Relaxed structures from a DFT study of Ge on Al's site next to a vacancy of N in AlN (P63mc)

They can include metastable forms and reference structures, such as a clean host or a free molecule. Learned potentials proposed many of the starting structures, and made any amorphous part.

A periodic cell (Al149GeN149, charge +2), relaxed in r2SCAN:
299
Lattice="15.5355 0 0 -7.7677 13.4541 0 0 0 14.9367" pbc="T T T"
Al 0.019 1.816 0.004
Al 3.112 1.795 0
Al 6.212 1.795 0
Al 9.309 1.786 0.01
Al 12.438 1.811 0.013
Al -1.556 4.49 0
Al 1.554 4.484 0
Al 4.662 4.479 0
Al 7.77 4.478 -0.001
Al 10.874 4.488 0.002
Al 3.097 7.148 0.004
Al -3.109 7.177 0
Al -0.006 7.174 0
Al 6.219 7.155 0.004
Al 9.324 7.175 0.002
Al 1.544 9.849 0.013
Al -4.659 9.864 0.002
Al -1.557 9.865 0.002
Al 7.772 9.863 0.015
Al -6.194 12.563 0.004
Al -3.101 12.558 -0.001
Al 0.001 12.572 0.01
Al 4.64 9.715 0.066
Al 6.334 12.65 0.066
N -0.005 1.79 1.899
N 3.106 1.793 1.898
N 6.217 1.792 1.898
N 9.326 1.787 1.9
N 12.428 1.79 1.902
N -1.555 4.484 1.898
N 1.553 4.485 1.898
N 4.661 4.486 1.898
N 7.769 4.484 1.897
N 10.875 4.483 1.899
N -3.108 7.176 1.898
N 0 7.177 1.898
N 3.107 7.181 1.899
N 6.212 7.182 1.899
N 9.32 7.177 1.899
N -4.663 9.867 1.899
N -1.553 9.867 1.899
N 1.557 9.868 1.902
N 4.659 9.873 1.908
N 7.763 9.869 1.907
N -6.221 12.555 1.899
N -3.106 12.557 1.897
N 0.008 12.556 1.9
N 3.117 12.551 1.893
N 6.207 12.555 1.908
Al 1.557 0.899 2.495
Al 4.661 0.897 2.491
Al 7.764 0.899 2.496
Al 10.874 0.916 2.503
Al 13.982 0.916 2.517
Al 0 3.593 2.493
Al 3.108 3.587 2.491
Al 6.214 3.587 2.491
Al 9.321 3.591 2.491
Al 12.428 3.597 2.495
Al -1.556 6.28 2.49
Al 1.549 6.276 2.493
Al 4.66 6.274 2.495
Al 7.771 6.276 2.492
Al 10.875 6.28 2.491
Al -3.108 8.968 2.491
Al -0.009 8.965 2.495
Al 3.09 8.959 2.517
Al 6.229 8.96 2.515
Al 9.328 8.965 2.495
Al -4.657 11.659 2.492
Al -1.557 11.658 2.491
Al 1.537 11.652 2.503
Al 4.672 11.654 2.527
Al 7.784 11.651 2.515
N 1.553 0.897 4.39
N 4.661 0.897 4.388
N 7.768 0.896 4.39
N 10.876 0.888 4.393
N 13.981 0.892 4.403
N -0.001 3.587 4.389
N 3.107 3.588 4.389
N 6.214 3.587 4.388
N 9.322 3.585 4.388
N 12.428 3.585 4.39
N -1.554 6.279 4.388
N 1.554 6.28 4.389
N 4.66 6.279 4.39
N 7.766 6.279 4.389
N 10.874 6.278 4.389
N -3.108 8.97 4.389
N 0.001 8.971 4.39
N 3.11 8.972 4.403
N 6.21 8.972 4.403
N 9.319 8.97 4.391
N -4.662 11.661 4.389
N -1.551 11.661 4.388
N 1.562 11.663 4.393
N 4.66 11.66 4.406
N 7.763 11.662 4.403
Al 0.006 1.798 4.986
Al 3.109 1.795 4.98
Al 6.212 1.795 4.981
Al 9.316 1.796 4.982
Al 12.427 1.799 4.987
Al -1.553 4.487 4.981
Al 1.554 4.484 4.98
Al 4.66 4.482 4.98
Al 7.767 4.484 4.98
Al 10.873 4.487 4.98
Al -3.108 7.176 4.979
Al -0.002 7.174 4.981
Al 3.106 7.168 4.986
Al 6.214 7.168 4.986
Al 9.322 7.174 4.981
Al -4.659 9.866 4.981
Al -1.556 9.866 4.98
Al 1.548 9.864 4.987
Al 4.66 9.863 5.006
Al 7.772 9.863 4.99
Al -6.208 12.561 4.986
Al -3.107 12.558 4.98
Al -0.005 12.56 4.982
Al 3.106 12.557 5.006
Al 6.216 12.558 5.006
N 0.002 1.795 6.882
N 3.107 1.794 6.88
N 6.214 1.794 6.88
N 9.319 1.795 6.879
N 12.427 1.796 6.883
N -1.554 4.485 6.879
N 1.554 4.484 6.879
N 4.66 4.484 6.88
N 7.767 4.485 6.879
N 10.873 4.485 6.879
N -3.108 7.176 6.878
N -0.001 7.175 6.879
N 3.107 7.173 6.882
N 6.213 7.173 6.882
N 9.32 7.175 6.88
N -4.662 9.867 6.88
N -1.555 9.867 6.879
N 1.551 9.866 6.883
N 4.66 9.871 6.91
N 7.768 9.866 6.886
N -6.213 12.559 6.882
N -3.108 12.558 6.879
N -0.002 12.558 6.879
N 3.11 12.555 6.909
N 6.21 12.555 6.91
Al 1.557 0.899 7.471
Al 4.66 0.897 7.468
Al 7.764 0.899 7.468
Al 10.871 0.911 7.465
Al 13.984 0.91 7.467
Al 0.001 3.592 7.468
Al 3.107 3.587 7.468
Al 6.213 3.588 7.468
Al 9.319 3.592 7.467
Al 12.427 3.596 7.468
Al -1.556 6.28 7.468
Al 1.55 6.275 7.468
Al 4.66 6.274 7.471
Al 7.77 6.276 7.469
Al 10.875 6.28 7.468
Al -3.108 8.968 7.468
Al -0.008 8.966 7.468
Al 3.097 8.96 7.467
Al 6.223 8.96 7.469
Al 9.326 8.966 7.47
Al -4.657 11.66 7.469
Al -1.558 11.66 7.467
Al 1.539 11.656 7.465
Al 4.661 11.66 7.496
Al 7.78 11.657 7.469
N 1.553 0.897 9.373
N 4.66 0.896 9.37
N 7.767 0.897 9.371
N 10.871 0.913 9.365
N 13.984 0.911 9.369
N -0.001 3.591 9.369
N 3.107 3.588 9.369
N 6.214 3.588 9.37
N 9.32 3.591 9.369
N 12.427 3.592 9.369
N -1.556 6.28 9.368
N 1.55 6.277 9.369
N 4.66 6.278 9.373
N 7.769 6.277 9.371
N 10.874 6.28 9.368
N -3.109 8.969 9.368
N -0.005 8.968 9.369
N 3.096 8.96 9.369
N 6.222 8.961 9.371
N 9.322 8.969 9.371
N -4.659 11.66 9.371
N -1.557 11.659 9.369
N 1.538 11.655 9.365
N 7.778 11.657 9.371
N 4.659 11.661 9.451
Al 4.658 9.815 9.916
Al 3.059 12.585 9.903
Al 6.257 12.584 9.916
Al 0.009 1.806 9.956
Al 3.11 1.796 9.957
Al 6.211 1.796 9.956
Al 9.311 1.806 9.955
Al 12.428 1.808 9.951
Al -1.554 4.49 9.955
Al 1.554 4.484 9.956
Al 4.66 4.481 9.957
Al 7.766 4.484 9.957
Al 10.873 4.49 9.955
Al -3.109 7.176 9.956
Al -0.005 7.173 9.955
Al 3.101 7.161 9.956
Al 6.218 7.163 9.958
Al 9.323 7.174 9.957
Al -4.659 9.865 9.957
Al -1.559 9.865 9.955
Al 1.541 9.86 9.951
Al 7.776 9.861 9.955
Al -6.202 12.56 9.958
Al -3.108 12.558 9.957
Al -0.015 12.559 9.955
N 3.081 12.572 11.83
N -0.001 1.795 11.86
N 3.107 1.793 11.859
N 6.215 1.793 11.858
N 9.323 1.793 11.862
N 12.426 1.793 11.857
N -1.555 4.485 11.858
N 1.554 4.484 11.857
N 4.661 4.485 11.859
N 7.768 4.484 11.86
N 10.873 4.485 11.858
N -3.109 7.176 11.857
N -0.001 7.176 11.858
N 3.106 7.175 11.86
N 6.212 7.178 11.863
N 9.319 7.177 11.859
N -4.664 9.867 11.859
N -1.555 9.867 11.858
N 1.553 9.868 11.857
N 4.655 9.85 11.853
N 7.762 9.869 11.861
N -6.218 12.557 11.863
N -3.107 12.557 11.86
N 0.001 12.556 11.862
N 6.225 12.57 11.853
Al 4.65 11.666 12.01
Al 1.557 0.9 12.444
Al 4.661 0.897 12.445
Al 7.763 0.899 12.444
Al 10.873 0.91 12.422
Al 13.983 0.918 12.436
Al 0 3.594 12.442
Al 3.107 3.587 12.445
Al 6.214 3.587 12.445
Al 9.321 3.591 12.445
Al 12.427 3.597 12.442
Al -1.557 6.28 12.444
Al 1.548 6.274 12.442
Al 4.659 6.273 12.444
Al 7.771 6.276 12.444
Al 10.874 6.281 12.445
Al -3.109 8.968 12.445
Al -0.009 8.966 12.442
Al 3.09 8.957 12.436
Al 6.223 8.964 12.438
Al 9.325 8.967 12.445
Al -4.657 11.659 12.444
Al -1.557 11.658 12.445
Al 1.542 11.655 12.422
Al 7.777 11.655 12.438
N 1.55 0.895 14.348
N 4.662 0.895 14.346
N 7.773 0.893 14.346
N 10.893 0.854 14.347
N 13.978 0.903 14.341
N -0.003 3.592 14.344
N 3.106 3.588 14.346
N 6.217 3.587 14.346
N 9.33 3.571 14.348
N 12.424 3.581 14.345
N -1.557 6.28 14.345
N 1.548 6.279 14.344
N 4.66 6.282 14.348
N 7.769 6.279 14.346
N 10.873 6.278 14.346
N -3.108 8.971 14.346
N 0.004 8.976 14.345
N 3.099 8.969 14.341
N 6.201 8.99 14.346
N 9.312 8.975 14.348
N -4.66 11.658 14.346
N -1.535 11.66 14.348
N 1.6 11.666 14.347
N 7.743 11.661 14.346
Ge 3.244 12.478 14.91

A periodic cell (Al149GeN149, charge +1, net moment 1 μB), relaxed in r2SCAN:
299
Lattice="15.5355 0 0 -7.7677 13.4541 0 0 0 14.9367" pbc="T T T"
Al 3.103 1.797 0
Al 6.2 1.802 0.004
Al 9.288 1.807 0.018
Al 12.429 1.794 0.011
Al -1.555 4.483 0
Al 1.551 4.486 -0.001
Al 4.655 4.486 0
Al 7.766 4.483 0.002
Al 10.874 4.482 0.003
Al -3.104 7.173 0.001
Al 0 7.177 0
Al 6.224 7.153 0.003
Al 9.329 7.169 0
Al -4.652 9.863 0
Al -1.552 9.868 0.003
Al 1.554 9.865 0.011
Ge 3.167 12.522 0.006
Al -6.19 12.559 0.003
Al -3.107 12.56 0.002
Al -0.028 12.579 0.018
N -0.011 1.787 1.895
N 3.1 1.796 1.899
N 6.206 1.798 1.903
N 9.308 1.801 1.91
N 12.418 1.79 1.902
N -1.557 4.483 1.899
N 1.549 4.487 1.898
N 4.655 4.49 1.899
N 7.762 4.488 1.902
N 10.872 4.483 1.902
N -3.107 7.175 1.9
N 0 7.179 1.899
N 3.107 7.188 1.895
N 6.212 7.18 1.9
N 9.321 7.174 1.9
N -4.66 9.867 1.9
N -1.554 9.869 1.902
N 1.552 9.877 1.902
N 4.662 9.891 1.869
N 7.77 9.865 1.894
N 6.193 12.543 1.869
N -6.219 12.557 1.9
N -3.113 12.56 1.902
N -0.013 12.564 1.91
N 3.072 12.577 1.945
Al 1.55 0.898 2.491
Al 4.653 0.9 2.493
Al 7.754 0.904 2.505
Al 10.857 0.93 2.517
Al 13.973 0.895 2.486
Al -0.003 3.587 2.488
Al 3.103 3.59 2.49
Al 6.208 3.592 2.493
Al 9.314 3.598 2.498
Al 12.426 3.592 2.494
Al -1.554 6.279 2.49
Al 1.552 6.281 2.488
Al 4.658 6.281 2.491
Al 7.767 6.281 2.492
Al 10.876 6.279 2.491
Al -3.107 8.968 2.491
Al -0.005 8.969 2.494
Al 3.104 8.977 2.486
Al 6.22 8.972 2.486
Al 9.326 8.967 2.49
Al -4.663 11.659 2.492
Al -1.566 11.661 2.498
Al 1.516 11.659 2.517
Al 4.654 11.664 2.505
Al 7.768 11.654 2.486
N 1.549 0.897 4.388
N 4.656 0.898 4.392
N 7.763 0.899 4.4
N 10.869 0.901 4.404
N 13.976 0.891 4.384
N -0.003 3.586 4.387
N 3.104 3.589 4.389
N 6.211 3.59 4.392
N 9.318 3.59 4.395
N 12.427 3.586 4.392
N -1.553 6.278 4.389
N 1.554 6.281 4.387
N 4.658 6.282 4.388
N 7.765 6.281 4.39
N 10.874 6.278 4.39
N -3.107 8.97 4.39
N 0.001 8.971 4.392
N 3.109 8.977 4.384
N 6.207 8.975 4.383
N 9.319 8.97 4.388
N -4.664 11.66 4.39
N -1.557 11.661 4.395
N 1.547 11.662 4.404
N 4.653 11.664 4.391
N 7.759 11.663 4.383
Al -0.003 1.794 4.978
Al 3.103 1.796 4.98
Al 6.207 1.798 4.985
Al 9.313 1.8 4.993
Al 12.428 1.796 4.987
Al -1.554 4.485 4.98
Al 1.551 4.486 4.978
Al 4.657 4.487 4.98
Al 7.763 4.488 4.983
Al 10.873 4.486 4.983
Al -3.107 7.175 4.98
Al -0.001 7.175 4.98
Al 3.106 7.177 4.978
Al 6.212 7.177 4.977
Al 9.321 7.176 4.98
Al -4.661 9.866 4.98
Al -1.556 9.866 4.983
Al 1.551 9.865 4.987
Al 4.659 9.868 4.987
Al 7.767 9.867 4.976
Al -6.217 12.558 4.977
Al -3.112 12.559 4.983
Al -0.009 12.561 4.993
Al 3.1 12.561 4.993
Al 6.212 12.558 4.987
N -0.003 1.793 6.878
N 3.105 1.795 6.879
N 6.212 1.795 6.883
N 9.32 1.794 6.89
N 12.428 1.792 6.886
N -1.554 4.484 6.88
N 1.552 4.486 6.878
N 4.659 4.486 6.879
N 7.766 4.485 6.882
N 10.874 4.484 6.882
N -3.107 7.175 6.88
N 0 7.176 6.88
N 3.106 7.178 6.878
N 6.213 7.177 6.877
N 9.322 7.175 6.879
N -4.66 9.866 6.879
N -1.553 9.867 6.882
N 1.554 9.867 6.886
N 4.66 9.868 6.886
N 7.767 9.866 6.876
N -6.216 12.557 6.877
N -3.108 12.558 6.882
N -0.001 12.558 6.89
N 3.107 12.557 6.891
N 6.213 12.556 6.886
Al 1.553 0.897 7.467
Al 4.658 0.898 7.47
Al 7.763 0.899 7.475
Al 10.873 0.899 7.476
Al 13.983 0.899 7.471
Al -0.001 3.588 7.468
Al 3.105 3.589 7.468
Al 6.212 3.589 7.47
Al 9.32 3.59 7.473
Al 12.428 3.59 7.471
Al -1.554 6.278 7.469
Al 1.552 6.278 7.468
Al 4.66 6.279 7.467
Al 7.768 6.278 7.467
Al 10.876 6.279 7.469
Al -3.107 8.968 7.469
Al -0.002 8.968 7.471
Al 3.105 8.967 7.471
Al 6.218 8.967 7.467
Al 9.324 8.968 7.466
Al -4.66 11.659 7.467
Al -1.557 11.66 7.473
Al 1.551 11.66 7.476
Al 4.661 11.66 7.475
Al 7.771 11.658 7.467
N 1.553 0.896 9.368
N 4.66 0.897 9.37
N 7.767 0.897 9.375
N 10.876 0.892 9.382
N 13.983 0.897 9.373
N 0 3.587 9.369
N 3.106 3.588 9.369
N 6.213 3.588 9.37
N 9.322 3.586 9.373
N 12.429 3.586 9.372
N -1.552 6.278 9.37
N 1.554 6.279 9.369
N 4.661 6.279 9.368
N 7.77 6.276 9.367
N 10.877 6.277 9.369
N -3.105 8.968 9.369
N 0.001 8.969 9.372
N 3.107 8.968 9.373
N 6.219 8.966 9.368
N 9.325 8.967 9.367
N -4.658 11.659 9.367
N -1.552 11.66 9.373
N 1.558 11.661 9.382
N 4.666 11.657 9.384
N 7.773 11.657 9.368
Al 4.665 9.853 9.941
Al 6.228 12.559 9.941
Al 0.004 1.796 9.957
Al 3.107 1.795 9.957
Al 6.211 1.795 9.959
Al 9.318 1.795 9.959
Al 12.43 1.796 9.958
Al -1.553 4.485 9.958
Al 1.554 4.484 9.957
Al 4.66 4.484 9.957
Al 7.767 4.483 9.957
Al 10.875 4.485 9.959
Al -3.106 7.174 9.958
Al 0 7.174 9.958
Al 3.107 7.171 9.957
Al 6.217 7.169 9.954
Al 9.324 7.173 9.956
Al -4.657 9.865 9.956
Al -1.554 9.866 9.959
Al 1.552 9.864 9.958
Al 7.775 9.862 9.953
Al -6.207 12.557 9.954
Al -3.106 12.558 9.957
Al -0.003 12.559 9.959
Al 3.111 12.555 9.958
N 0 1.792 11.86
N 3.106 1.794 11.858
N 6.213 1.794 11.86
N 9.323 1.787 11.863
N 12.427 1.789 11.863
N -1.554 4.482 11.859
N 1.552 4.485 11.859
N 4.66 4.485 11.858
N 7.769 4.479 11.858
N 10.876 4.48 11.86
N -3.105 7.174 11.858
N 0.002 7.176 11.859
N 3.109 7.177 11.86
N 6.219 7.168 11.854
N 9.325 7.171 11.857
N 4.67 9.848 11.857
N -4.655 9.865 11.857
N -1.55 9.867 11.86
N 1.557 9.869 11.863
N 7.776 9.861 11.854
N 3.133 12.542 11.89
N -6.206 12.557 11.854
N -3.102 12.558 11.858
N 0.006 12.559 11.863
N 6.234 12.558 11.857
Al 1.557 0.896 12.444
Al 4.659 0.898 12.447
Al 7.762 0.9 12.45
Al 10.874 0.9 12.439
Al 13.984 0.901 12.438
Al 0 3.588 12.446
Al 3.106 3.588 12.446
Al 6.213 3.588 12.447
Al 9.321 3.587 12.447
Al 12.429 3.589 12.447
Al -1.552 6.278 12.446
Al 1.553 6.278 12.446
Al 4.663 6.276 12.444
Al 7.774 6.272 12.445
Al 10.879 6.276 12.447
Al -3.103 8.967 12.447
Al -0.001 8.968 12.447
Al 3.104 8.965 12.438
Al 6.235 8.954 12.441
Al 9.333 8.963 12.444
Al 4.704 11.635 12.366
Al 7.792 11.649 12.441
Al -4.652 11.658 12.445
Al -1.553 11.66 12.447
Al 1.55 11.659 12.439
N 1.55 0.894 14.346
N 4.655 0.898 14.348
N 13.961 0.86 14.341
N -0.005 3.579 14.347
N 3.103 3.59 14.346
N 6.21 3.591 14.348
N 9.32 3.585 14.349
N 12.427 3.576 14.349
N -1.55 6.276 14.347
N 1.558 6.287 14.347
N 4.661 6.282 14.346
N 7.776 6.271 14.346
N 10.881 6.272 14.347
N 6.245 8.94 14.339
N -3.099 8.967 14.347
N 0.01 8.976 14.349
N 3.128 9.006 14.341
N 9.335 8.961 14.344
N 7.808 11.647 14.339
N -4.65 11.657 14.346
N -1.552 11.662 14.349
N 7.756 0.904 14.352
N 10.848 0.908 14.357
N 1.531 11.678 14.357
Al -0.002 1.785 14.934
Al 3.114 7.181 14.934
Al 4.714 9.837 14.917
Al 7.789 9.854 14.934
Al 6.266 12.525 14.917

A periodic cell (Al149GeN149), relaxed in r2SCAN:
299
Lattice="15.5355 0 0 -7.7677 13.4541 0 0 0 14.9367" pbc="T T T"
Al -0.007 1.79 -0.001
Al 3.106 1.794 0
Al 6.22 1.79 -0.001
Al -1.556 4.481 0
Al 1.553 4.485 0
Al 4.66 4.485 0
Al 7.769 4.481 0
Al 10.874 4.48 0
Al -3.107 7.175 0.002
Al 0.002 7.179 0
Al 3.106 7.183 -0.001
Al 6.211 7.179 0
Al 9.32 7.175 0.002
Al -4.661 9.867 0.002
Al -1.55 9.869 0
Al 7.763 9.869 -0.001
Al -6.219 12.558 0
Al -3.103 12.558 0
Ge 3.107 12.557 0.068
N 9.356 1.744 1.902
N 12.392 1.744 1.902
N -0.014 1.786 1.901
N 3.106 1.792 1.901
N 6.227 1.786 1.901
N -1.562 4.474 1.901
N 1.551 4.486 1.901
N 4.662 4.486 1.901
N 7.775 4.474 1.901
N 10.874 4.476 1.9
N -3.107 7.175 1.901
N 0.005 7.188 1.901
N 3.106 7.191 1.901
N 6.208 7.188 1.901
N 9.32 7.175 1.901
N -4.661 9.867 1.901
N -1.546 9.871 1.9
N 1.578 9.923 1.902
N 4.635 9.922 1.902
N 7.759 9.871 1.9
N -6.229 12.556 1.901
N -3.094 12.556 1.901
N 0.06 12.551 1.902
N 6.152 12.551 1.902
Al 1.548 0.896 2.489
Al 4.665 0.896 2.489
Al 7.783 0.888 2.498
Al 13.965 0.888 2.498
Al -0.004 3.584 2.489
Al 3.106 3.588 2.49
Al 6.216 3.584 2.489
Al 9.332 3.565 2.49
Al 12.417 3.565 2.49
Al -1.553 6.278 2.487
Al 1.555 6.283 2.489
Al 4.658 6.283 2.489
Al 7.766 6.278 2.487
Al 10.874 6.274 2.489
Al -3.104 8.972 2.489
Al 0.014 8.991 2.49
Al 3.106 8.988 2.498
Al 6.199 8.991 2.49
Al 9.317 8.972 2.489
Al -4.661 11.661 2.487
Al -1.529 11.662 2.49
Al 7.741 11.662 2.49
Al 10.874 0.809 2.591
Al 1.629 11.704 2.591
Al 4.584 11.704 2.591
N 1.553 0.898 4.388
N 4.66 0.898 4.388
N 7.768 0.896 4.399
N 13.98 0.896 4.399
N 0 3.588 4.388
N 3.106 3.588 4.389
N 6.213 3.588 4.388
N 9.317 3.589 4.388
N 12.431 3.589 4.388
N -1.554 6.279 4.386
N 1.553 6.278 4.388
N 4.659 6.278 4.388
N 7.767 6.279 4.386
N 10.874 6.277 4.388
N -3.107 8.97 4.388
N 0 8.966 4.388
N 3.106 8.971 4.399
N 6.212 8.966 4.388
N 9.319 8.97 4.388
N -4.661 11.661 4.386
N -1.557 11.663 4.388
N 7.77 11.663 4.388
N 10.874 0.942 4.476
N 1.514 11.638 4.476
N 4.699 11.638 4.476
Al 3.106 12.557 4.943
Al 0.002 1.795 4.98
Al 3.106 1.794 4.979
Al 6.211 1.795 4.98
Al 9.309 1.809 5.01
Al 12.439 1.809 5.01
Al -1.553 4.487 4.976
Al 1.553 4.485 4.979
Al 4.66 4.485 4.979
Al 7.765 4.487 4.976
Al 10.874 4.483 4.978
Al -3.108 7.176 4.977
Al -0.002 7.173 4.976
Al 3.106 7.173 4.98
Al 6.215 7.173 4.976
Al 9.32 7.176 4.977
Al 1.546 9.849 5.01
Al 4.667 9.849 5.01
Al -4.661 9.867 4.977
Al -1.553 9.867 4.978
Al 7.766 9.867 4.978
Al -6.212 12.558 4.976
Al -3.111 12.558 4.976
Al -0.019 12.56 5.01
Al 6.232 12.56 5.01
N 0.005 1.797 6.878
N 3.106 1.795 6.879
N 6.208 1.797 6.879
N 9.308 1.803 6.899
N 12.44 1.803 6.899
N -1.552 4.487 6.877
N 1.553 4.484 6.879
N 4.659 4.485 6.879
N 7.765 4.487 6.877
N 10.874 4.486 6.877
N -3.108 7.176 6.878
N -0.002 7.173 6.877
N 3.106 7.169 6.878
N 6.215 7.173 6.877
N 9.321 7.176 6.878
N -4.661 9.867 6.878
N -1.555 9.866 6.877
N 1.551 9.851 6.899
N 4.662 9.851 6.899
N 7.768 9.866 6.877
N -6.212 12.558 6.877
N -3.111 12.558 6.877
N -0.015 12.563 6.899
N 3.106 12.557 6.874
N 6.228 12.563 6.899
Al 1.555 0.897 7.469
Al 4.658 0.897 7.469
Al 7.757 0.903 7.476
Al 10.874 0.898 7.452
Al 13.991 0.903 7.475
Al 0 3.59 7.469
Al 3.106 3.588 7.469
Al 6.213 3.59 7.469
Al 9.319 3.596 7.473
Al 12.43 3.596 7.473
Al -1.554 6.279 7.469
Al 1.552 6.277 7.469
Al 4.661 6.277 7.469
Al 7.767 6.279 7.469
Al 10.874 6.28 7.468
Al -3.109 8.969 7.468
Al -0.007 8.964 7.473
Al 3.106 8.958 7.475
Al 6.22 8.964 7.473
Al 9.322 8.969 7.468
Al -4.661 11.66 7.469
Al -1.562 11.658 7.473
Al 1.552 11.66 7.452
Al 4.66 11.66 7.452
Al 7.775 11.658 7.473
N 1.554 0.896 9.37
N 4.658 0.896 9.37
N 7.759 0.902 9.366
N 10.874 0.904 9.354
N 13.989 0.902 9.366
N 0 3.589 9.37
N 3.106 3.588 9.37
N 6.213 3.589 9.37
N 9.32 3.598 9.369
N 12.428 3.598 9.369
N -1.555 6.279 9.37
N 1.552 6.278 9.37
N 4.661 6.278 9.37
N 7.768 6.279 9.37
N 10.874 6.281 9.37
N -3.109 8.969 9.37
N -0.009 8.964 9.369
N 3.106 8.96 9.366
N 6.222 8.964 9.369
N 9.322 8.969 9.37
N -4.661 11.66 9.37
N -1.563 11.656 9.369
N 1.547 11.657 9.354
N 4.666 11.657 9.354
N 7.776 11.656 9.369
Al 9.316 1.799 9.938
Al 12.432 1.799 9.938
Al 1.551 9.86 9.938
Al 4.662 9.86 9.938
Al -0.007 12.559 9.938
Al 3.106 12.557 9.915
Al 6.22 12.559 9.938
Al 0.003 1.796 9.96
Al 3.106 1.794 9.96
Al 6.21 1.796 9.96
Al -1.553 4.487 9.961
Al 1.553 4.485 9.96
Al 4.66 4.485 9.96
Al 7.766 4.487 9.961
Al 10.874 4.488 9.961
Al -3.108 7.176 9.96
Al -0.002 7.174 9.961
Al 3.106 7.172 9.96
Al 6.215 7.174 9.961
Al 9.321 7.176 9.96
Al -4.661 9.866 9.96
Al -1.557 9.865 9.961
Al 7.77 9.865 9.961
Al -6.213 12.557 9.961
Al -3.11 12.557 9.961
N 9.312 1.798 11.833
N 12.437 1.798 11.833
N 1.553 9.857 11.833
N 4.659 9.856 11.832
N -0.009 12.563 11.833
N 3.106 12.557 11.804
N 6.222 12.563 11.832
N 0.002 1.796 11.86
N 3.106 1.794 11.86
N 6.211 1.796 11.86
N -1.554 4.485 11.862
N 1.553 4.485 11.86
N 4.66 4.485 11.86
N 7.767 4.485 11.862
N 10.874 4.484 11.862
N -3.108 7.176 11.861
N -0.001 7.175 11.862
N 3.106 7.172 11.86
N 6.214 7.175 11.862
N 9.321 7.176 11.861
N -4.661 9.866 11.861
N -1.553 9.867 11.862
N 7.766 9.867 11.862
N -6.214 12.557 11.862
N -3.108 12.557 11.862
Al 1.553 0.897 12.449
Al 4.66 0.897 12.449
Al 7.769 0.896 12.434
Al 10.874 0.897 12.375
Al 13.98 0.896 12.434
Al 0 3.588 12.449
Al 3.106 3.588 12.449
Al 6.213 3.588 12.449
Al 9.321 3.582 12.445
Al 12.428 3.582 12.445
Al 1.553 6.278 12.449
Al 4.66 6.278 12.449
Al 10.874 6.278 12.45
Al -3.107 8.97 12.45
Al 0.004 8.972 12.445
Al 3.106 8.971 12.434
Al 6.209 8.972 12.445
Al 9.32 8.97 12.45
Al -1.55 11.663 12.445
Al 1.553 11.66 12.375
Al 4.66 11.66 12.375
Al 7.762 11.663 12.445
Al -1.554 6.279 12.451
Al 7.767 6.279 12.451
Al -4.661 11.66 12.451
N 7.773 0.894 14.34
N 10.874 0.923 14.251
N 13.975 0.894 14.34
N 3.106 3.588 14.349
N 3.106 8.977 14.34
N 6.206 8.975 14.35
N 1.53 11.647 14.251
N 4.683 11.647 14.25
N 7.759 11.664 14.35
N 1.551 0.897 14.35
N 4.662 0.897 14.35
N -0.001 3.586 14.35
N 6.214 3.586 14.35
N 9.321 3.579 14.35
N 12.427 3.579 14.35
N -1.553 6.278 14.352
N 1.554 6.28 14.35
N 4.659 6.28 14.35
N 7.766 6.278 14.352
N 10.874 6.276 14.351
N -3.105 8.971 14.351
N 0.007 8.975 14.35
N 9.318 8.971 14.351
N -4.661 11.662 14.352
N -1.546 11.664 14.35
Al 9.329 1.78 14.929
Al 12.419 1.78 14.929
Al 1.56 9.881 14.929
Al 4.653 9.881 14.929
Al 0.015 12.556 14.929
Al 6.198 12.556 14.929
